Relaxed crystal structures

Ba3Al2Si3 (P-62m), relaxed in PBE:
{"group": "P-62m", "cell": {"a": 7.838, "c": 4.58}, "sites": [["Ba", "3g", 0.7003, 0, 0.5], ["Al", "2c", "1/3", "2/3", 0], ["Si", "3f", 0.3666, 0, 0]]}

BaCdSi (P-6m2), relaxed in r2SCAN:
{"group": "P-6m2", "cell": {"a": 4.588, "c": 4.938}, "sites": [["Ba", "1a", 0, 0, 0], ["Cd", "1d", "1/3", "2/3", 0.5], ["Si", "1f", "2/3", "1/3", 0.5]]}

Ba2Si (P63/mmc), relaxed in PBE:
{"group": "P6_3/mmc", "cell": {"a": 5.674, "c": 7.897}, "sites": [["Ba", "2a", 0, 0, 0], ["Ba", "2d", "1/3", "2/3", 0.75], ["Si", "2c", "1/3", "2/3", 0.25]]}

BaZnSi (I41md), relaxed in PBE:
{"group": "I4_1md", "cell": {"a": 4.578, "c": 15.335}, "sites": [["Ba", "4a", 0, 0, 0], ["Zn", "4a", 0, 0, 0.5849], ["Si", "4a", 0, 0, 0.4174]]}

BaCdSi (I41md), relaxed in r2SCAN:
{"group": "I4_1md", "cell": {"a": 4.708, "c": 16.06}, "sites": [["Ba", "4a", 0, 0, 0], ["Cd", "4a", 0, 0, 0.5846], ["Si", "4a", 0, 0, 0.4165]]}

BaMgSi (P63/mmc), relaxed in r2SCAN:
{"group": "P6_3/mmc", "cell": {"a": 4.701, "c": 9.58}, "sites": [["Ba", "2a", 0, 0, 0], ["Mg", "2d", "1/3", "2/3", 0.75], ["Si", "2c", "1/3", "2/3", 0.25]]}

BaAl2Si2 (P-3m1), relaxed in PBE:
{"group": "P-3m1", "cell": {"a": 4.255, "c": 7.767}, "sites": [["Ba", "1a", 0, 0, 0], ["Al", "2d", "1/3", "2/3", 0.622], ["Si", "2d", "1/3", "2/3", 0.2868]]}

Li2BaSi (Pmmn), relaxed in PBE:
{"group": "Pmmn", "origin": 2, "cell": {"a": 6.663, "b": 4.656, "c": 6.364}, "sites": [["Ba", "2b", 0.25, 0.75, 0.9064], ["Li", "4f", 0.548, 0.25, 0.5888], ["Si", "2a", 0.25, 0.25, 0.3058]]}

BaAl2Si2 (I4/mmm), relaxed in r2SCAN:
{"group": "I4/mmm", "cell": {"a": 4.675, "c": 10.214}, "sites": [["Ba", "2a", 0, 0, 0], ["Si", "4d", 0, 0.5, 0.25], ["Al", "4e", 0, 0, 0.3661]]}

BaLu2Si2 (P-3m1), relaxed in r2SCAN:
{"group": "P-3m1", "cell": {"a": 4.752, "c": 8.142}, "sites": [["Ba", "1a", 0, 0, 0], ["Lu", "2d", "1/3", "2/3", 0.6292], ["Si", "2d", "1/3", "2/3", 0.2767]]}
